Relaxed structures: I41/amd Sn(100) on I4/m Hf5Te4(110)

6 cells of Sn(100) on 4 of Hf5Te4(110), with [001] along [1-13]; the film is strained by +3.9% and −1.8% in the plane and −0.9% along its normal. The learned potential PET-MAD placed the film on the substrate, for up to three pairs of terminations. DFT then relaxed up to 6 Å on each side of the interface, with the rest of the substrate held and the rest of the film rigid, and the same atoms of each slab alone.

The interface (Hf40Sn48Te32), relaxed in r2SCAN+rVV10:
120
Lattice="5.6602 7.5406 0 -9.4336 7.5406 0 0 0 38.4" pbc="T T F"
Te -5.662 5.839 7.32
Te -1.888 5.839 7.32
Te 1.885 5.839 7.32
Te -3.775 13.38 7.32
Hf -7.551 7.97 7.738
Hf -3.777 7.97 7.738
Hf -0.004 7.97 7.738
Hf 3.77 7.97 7.738
Te 0 2.562 8.039
Te -5.661 10.103 8.039
Te -1.887 10.103 8.039
Te 1.886 10.103 8.039
Hf -3.773 5.094 9.422
Hf 0 5.094 9.422
Hf 3.773 5.094 9.422
Hf -1.887 12.634 9.422
Hf -5.664 7.534 9.931
Hf -1.891 7.534 9.931
Hf 1.883 7.534 9.931
Hf 5.656 7.534 9.931
Hf -1.887 2.426 10.29
Hf -7.547 9.966 10.29
Hf -3.773 9.966 10.29
Hf 0 9.966 10.29
Te -5.66 5.004 11.643
Te -1.887 5.004 11.643
Te 1.887 5.004 11.643
Te -3.773 12.544 11.643
Hf -7.547 7.104 12.309
Hf -3.773 7.104 12.309
Hf 0 7.104 12.309
Hf 3.774 7.104 12.309
Te 0 1.761 12.418
Te -5.66 9.302 12.418
Te -1.887 9.302 12.418
Te 1.887 9.302 12.418
Te -3.773 5.779 14.885
Te 0 5.779 14.885
Te 3.774 5.779 14.885
Te -1.887 13.32 14.885
Hf 0 0.436 14.994
Hf -5.66 7.977 14.994
Hf -1.887 7.977 14.994
Hf 1.887 7.977 14.994
Te -1.904 2.541 15.607
Te 1.882 2.563 15.616
Te -3.763 10.097 15.603
Te -0.004 10.086 15.604
Hf -5.666 5.121 16.976
Hf -1.867 5.117 16.991
Hf 1.905 5.156 17.029
Hf -3.752 12.684 17.016
Hf -3.752 7.543 17.418
Hf -0.026 7.527 17.428
Hf 3.787 7.548 17.432
Hf -7.54 7.567 17.42
Hf -0.037 2.5 17.77
Hf -1.881 10.039 17.787
Hf 1.854 9.97 17.789
Hf -5.641 10.078 17.769
Te -3.777 4.995 19.148
Te 0.006 5.064 19.226
Te 3.824 5.119 19.245
Te -1.859 12.618 19.206
Te -3.751 9.322 19.831
Te -7.539 9.395 19.789
Te -1.902 1.715 19.854
Hf -5.644 7.142 19.934
Te -0.035 9.199 19.87
Hf -1.999 7.011 20.206
Hf -3.654 14.666 20.289
Hf 1.879 7.017 20.381
Sn -4.307 6.053 22.437
Sn 2.072 4.555 22.51
Sn -3.169 12.526 22.528
Sn -2.1 4.052 22.613
Sn -0.214 6.537 22.634
Sn -7.021 7.555 22.594
Sn 3.939 7.029 22.696
Sn 0.194 2.043 22.776
Sn -2.443 8.632 22.824
Sn 1.695 9.073 22.822
Sn -0.541 11.092 22.801
Sn -5.089 10.15 22.877
Sn -1.209 5.207 25.34
Sn -7.705 6.553 25.323
Sn -3.63 7.011 25.251
Sn -0.708 0.818 25.447
Sn 1.198 3.393 25.416
Sn 3.057 5.848 25.366
Sn 0.655 7.706 25.406
Sn -3.91 11.671 25.4
Sn -3.073 2.695 25.511
Sn -5.466 4.531 25.514
Sn -5.853 9.075 25.556
Sn -1.712 9.58 25.554
Sn 0.304 2.207 28.336
Sn -2.227 3.873 28.34
Sn 2.19 4.72 28.336
Sn -4.413 5.977 28.336
Sn -0.341 6.386 28.34
Sn 4.077 7.234 28.336
Sn -6.944 7.643 28.34
Sn -2.527 8.491 28.336
Sn 1.546 8.9 28.34
Sn -5.058 10.156 28.34
Sn -0.64 11.004 28.336
Sn -3.171 12.67 28.34
Sn -0.732 0.835 31.067
Sn -3.072 2.748 31.073
Sn 1.154 3.349 31.067
Sn -5.449 4.605 31.067
Sn -1.185 5.261 31.073
Sn 3.041 5.862 31.067
Sn -7.789 6.518 31.073
Sn -3.562 7.119 31.067
Sn 0.701 7.775 31.073
Sn -5.902 9.031 31.073
Sn -1.676 9.632 31.067
Sn -4.015 11.545 31.073

The strained slab of I41/amd Sn(100) alone (Sn48), relaxed in r2SCAN+rVV10:
48
Lattice="5.6602 7.5406 0 -9.4336 7.5406 0 0 0 21.6" pbc="T T F"
Sn 0.235 2.115 6.591
Sn -2.124 3.999 6.597
Sn 2.121 4.629 6.59
Sn -4.481 5.884 6.591
Sn -0.237 6.514 6.597
Sn 4.009 7.143 6.592
Sn -6.838 7.771 6.598
Sn -2.596 8.4 6.589
Sn 1.651 9.027 6.597
Sn -4.953 10.286 6.597
Sn -0.707 10.911 6.592
Sn -3.066 12.8 6.599
Sn -0.744 0.81 9.313
Sn -3.033 2.787 9.318
Sn 1.143 3.323 9.313
Sn -5.462 4.579 9.314
Sn -1.146 5.3 9.319
Sn 3.031 5.836 9.313
Sn -7.749 6.557 9.318
Sn -3.575 7.092 9.314
Sn 0.741 7.814 9.32
Sn -5.862 9.071 9.319
Sn -1.688 9.605 9.312
Sn -3.975 11.585 9.32
Sn 0.315 2.216 12.275
Sn -2.216 3.881 12.278
Sn 2.201 4.729 12.275
Sn -4.402 5.986 12.275
Sn -0.33 6.395 12.278
Sn 4.088 7.243 12.275
Sn -6.933 7.652 12.278
Sn -2.515 8.499 12.275
Sn 1.557 8.908 12.278
Sn -5.046 10.165 12.278
Sn -0.629 11.013 12.275
Sn -3.16 12.679 12.278
Sn -0.721 0.844 15.006
Sn -3.061 2.756 15.011
Sn 1.166 3.357 15.006
Sn -5.438 4.614 15.006
Sn -1.174 5.27 15.011
Sn 3.052 5.871 15.006
Sn -7.778 6.527 15.011
Sn -3.551 7.128 15.006
Sn 0.713 7.783 15.011
Sn -5.891 9.04 15.011
Sn -1.665 9.641 15.006
Sn -4.004 11.554 15.011
